Relaxed crystal structures

Li7O2 (I4/mmm), relaxed in r2SCAN:
{"group": "I4/mmm", "cell": {"a": 3.333, "c": 19.702}, "sites": [["Li", "2a", 0, 0, 0], ["Li", "4d", 0, 0.5, 0.25], ["Li", "8g", 0, 0.5, 0.1344], ["O", "4e", 0, 0, 0.308]]}

Li7O2 (P-3m1), relaxed in r2SCAN:
{"group": "P-3m1", "cell": {"a": 3.265, "c": 11.51}, "sites": [["O", "2d", "2/3", "1/3", 0.114], ["Li", "2d", "1/3", "2/3", 0.0582], ["Li", "2c", 0, 0, 0.1648], ["Li", "2d", "2/3", "1/3", 0.306], ["Li", "1b", 0, 0, 0.5]]}

Li7O2 (R-3m), relaxed in r2SCAN:
{"group": "R-3m", "cell": {"a": 3.26, "c": 34.635}, "sites": [["O", "6c", 0, 0, 0.2954], ["Li", "6c", 0, 0, 0.3527], ["Li", "6c", 0, 0, 0.0549], ["Li", "6c", 0, 0, 0.2316], ["Li", "3b", 0, 0, 0.5]]}

Li7O2 (Pmmn), relaxed in r2SCAN:
{"group": "Pmmn", "origin": 2, "cell": {"a": 3.136, "b": 4.747, "c": 15.564}, "sites": [["Li", "2a", 0.25, 0.25, 0.1375], ["Li", "2a", 0.25, 0.25, 0.771], ["Li", "2b", 0.25, 0.75, 0.0434], ["Li", "4e", 0.25, 0.5019, 0.5521], ["Li", "4e", 0.25, 0.51, 0.3435], ["O", "2a", 0.25, 0.25, 0.4449], ["O", "2a", 0.25, 0.25, 0.6508]]}

Li7O2 (P21/m), relaxed in r2SCAN:
{"group": "P2_1/m", "cell": {"a": 3.326, "b": 3.21, "c": 20.86, "beta": 96.02}, "sites": [["Li", "2e", 0.2536, 0.75, 0.0037], ["O", "2e", 0.2862, 0.25, 0.0553], ["Li", "2e", 0.3143, 0.75, 0.1155], ["Li", "2e", 0.8266, 0.25, 0.1047], ["O", "2e", 0.8402, 0.75, 0.1635], ["Li", "2e", 0.6494, 0.25, 0.2017], ["Li", "2e", 0.095, 0.75, 0.255], ["Li", "2e", 0.6495, 0.25, 0.3536], ["Li", "2e", 0.2183, 0.75, 0.4536]]}

Li7O2 (I4/mmm), relaxed in r2SCAN:
{"group": "I4/mmm", "cell": {"a": 3.809, "c": 18.199}, "sites": [["O", "4e", 0, 0, 0.1039], ["Li", "2a", 0, 0, 0], ["Li", "8g", 0, 0.5, 0.1052], ["Li", "4e", 0, 0, 0.2068]]}

Li3O (Pm-3m), relaxed in r2SCAN:
{"group": "Pm-3m", "cell": {"a": 3.811}, "sites": [["O", "1a", 0, 0, 0], ["Li", "3d", 0.5, 0, 0]]}

Li7O2 (P-3m1), relaxed in r2SCAN:
{"group": "P-3m1", "cell": {"a": 3.217, "c": 100.741}, "sites": [["O", "2d", "2/3", "1/3", 0.0131], ["O", "2c", 0, 0, 0.0394], ["O", "2d", "1/3", "2/3", 0.0657], ["O", "2d", "2/3", "1/3", 0.092], ["O", "2c", 0, 0, 0.1183], ["O", "2d", "1/3", "2/3", 0.1446], ["O", "2d", "2/3", "1/3", 0.1708], ["O", "2c", 0, 0, 0.1971], ["Li", "2d", "1/3", "2/3", 0.0066], ["Li", "2d", "2/3", "1/3", 0.0329], ["Li", "2c", 0, 0, 0.0591], ["Li", "2d", "1/3", "2/3", 0.0854], ["Li", "2d", "2/3", "1/3", 0.1117], ["Li", "2c", 0, 0, 0.138], ["Li", "2d", "1/3", "2/3", 0.1643], ["Li", "2d", "2/3", "1/3", 0.1906], ["Li", "2c", 0, 0, 0.0197], ["Li", "2d", "1/3", "2/3", 0.046], ["Li", "2d", "2/3", "1/3", 0.0723], ["Li", "2c", 0, 0, 0.0986], ["Li", "2d", "1/3", "2/3", 0.1248], ["Li", "2d", "2/3", "1/3", 0.1511], ["Li", "2c", 0, 0, 0.1774], ["Li", "2d", "1/3", "2/3", 0.2031], ["Li", "2c", 0, 0, 0.22], ["Li", "2d", "2/3", "1/3", 0.2421], ["Li", "2d", "1/3", "2/3", 0.2669], ["Li", "2c", 0, 0, 0.2916], ["Li", "2d", "2/3", "1/3", 0.3162], ["Li", "2d", "1/3", "2/3", 0.3407], ["Li", "2c", 0, 0, 0.3651], ["Li", "2d", "2/3", "1/3", 0.3897], ["Li", "2d", "1/3", "2/3", 0.4142], ["Li", "2c", 0, 0, 0.4388], ["Li", "2d", "2/3", "1/3", 0.4633], ["Li", "2d", "1/3", "2/3", 0.4877]]}

Li7O2 (P21/m), relaxed in r2SCAN:
{"group": "P2_1/m", "cell": {"a": 3.188, "b": 4.586, "c": 62.684, "beta": 89.24}, "sites": [["O", "2e", 0.2466, 0.25, 0.013], ["O", "2e", 0.7399, 0.75, 0.0388], ["O", "2e", 0.2331, 0.25, 0.0648], ["O", "2e", 0.7264, 0.75, 0.0906], ["O", "2e", 0.2196, 0.25, 0.1166], ["O", "2e", 0.7129, 0.75, 0.1423], ["O", "2e", 0.206, 0.25, 0.1688], ["O", "2e", 0.6997, 0.75, 0.193], ["Li", "4f", 0.7466, -0.0002, 0.0129], ["Li", "4f", 0.2399, 0.0002, 0.0388], ["Li", "4f", 0.7331, -0.0002, 0.0647], ["Li", "4f", 0.2264, 0.0002, 0.0906], ["Li", "4f", 0.7196, -0.0003, 0.1165], ["Li", "4f", 0.2129, -0.0004, 0.1425], ["Li", "4f", 0.7062, 0.0007, 0.1683], ["Li", "4f", 0.1994, 0.9912, 0.1942], ["Li", "2e", 0.692, 0.75, 0.2227], ["Li", "2e", 0.1868, 0.25, 0.2476], ["Li", "2e", 0.6849, 0.75, 0.2705], ["Li", "2e", 0.1843, 0.25, 0.2957], ["Li", "2e", 0.6857, 0.75, 0.319], ["Li", "2e", 1.1898, 0.25, 0.3436], ["Li", "2e", 0.6958, 0.75, 0.3672], ["Li", "2e", 0.2038, 0.25, 0.3916], ["Li", "2e", -0.2869, 0.75, 0.4156], ["Li", "2e", 0.2231, 0.25, 0.4398], ["Li", "2e", 0.7337, 0.75, 0.4638], ["Li", "2e", 0.2445, 0.25, 0.488]]}

Li7O2 (P21/m), relaxed in r2SCAN:
{"group": "P2_1/m", "cell": {"a": 5.279, "b": 3.116, "c": 14.822, "beta": 95.87}, "sites": [["O", "2e", 0.6539, 0.25, 0.1362], ["O", "2e", 0.1368, 0.75, 0.0845], ["Li", "2e", 0.9157, 0.25, 0.0455], ["Li", "2e", 0.4929, 0.75, 0.0853], ["Li", "2e", 0.2723, 0.25, 0.1473], ["Li", "2e", 0.8815, 0.75, 0.163], ["Li", "2e", 0.6596, 0.25, 0.264], ["Li", "2e", 0.1987, 0.75, 0.3631], ["Li", "2e", 0.7302, 0.75, 0.4504]]}

Li7O2 (P-3m1), relaxed in r2SCAN:
{"group": "P-3m1", "cell": {"a": 3.145, "c": 14.904}, "sites": [["O", "2d", "2/3", "1/3", 0.0901], ["Li", "2d", "1/3", "2/3", 0.0455], ["Li", "2c", 0, 0, 0.135], ["Li", "2d", "1/3", "2/3", 0.3396], ["Li", "1b", 0, 0, 0.5]]}

Li7O2 (P21/m), relaxed in r2SCAN:
{"group": "P2_1/m", "cell": {"a": 3.177, "b": 4.629, "c": 31.36, "beta": 95.2}, "sites": [["Li", "2e", 0.1039, 0.25, 0.1159], ["Li", "2e", 0.0373, 0.25, 0.211], ["Li", "2e", 0.2239, 0.25, 0.0223], ["Li", "2e", 0.4617, 0.25, 0.7389], ["Li", "2e", 0.4447, 0.25, 0.8334], ["Li", "2e", 0.3466, 0.25, 0.9277], ["Li", "4f", 0.0874, 0.5092, 0.3182], ["Li", "4f", 0.1802, 0.5005, 0.422], ["Li", "4f", 0.2732, 0.4997, 0.526], ["Li", "4f", 0.3662, 0.5007, 0.6298], ["O", "2e", 0.1329, 0.25, 0.3691], ["O", "2e", 0.2266, 0.25, 0.4738], ["O", "2e", 0.3195, 0.25, 0.5776], ["O", "2e", 0.4104, 0.25, 0.6793]]}
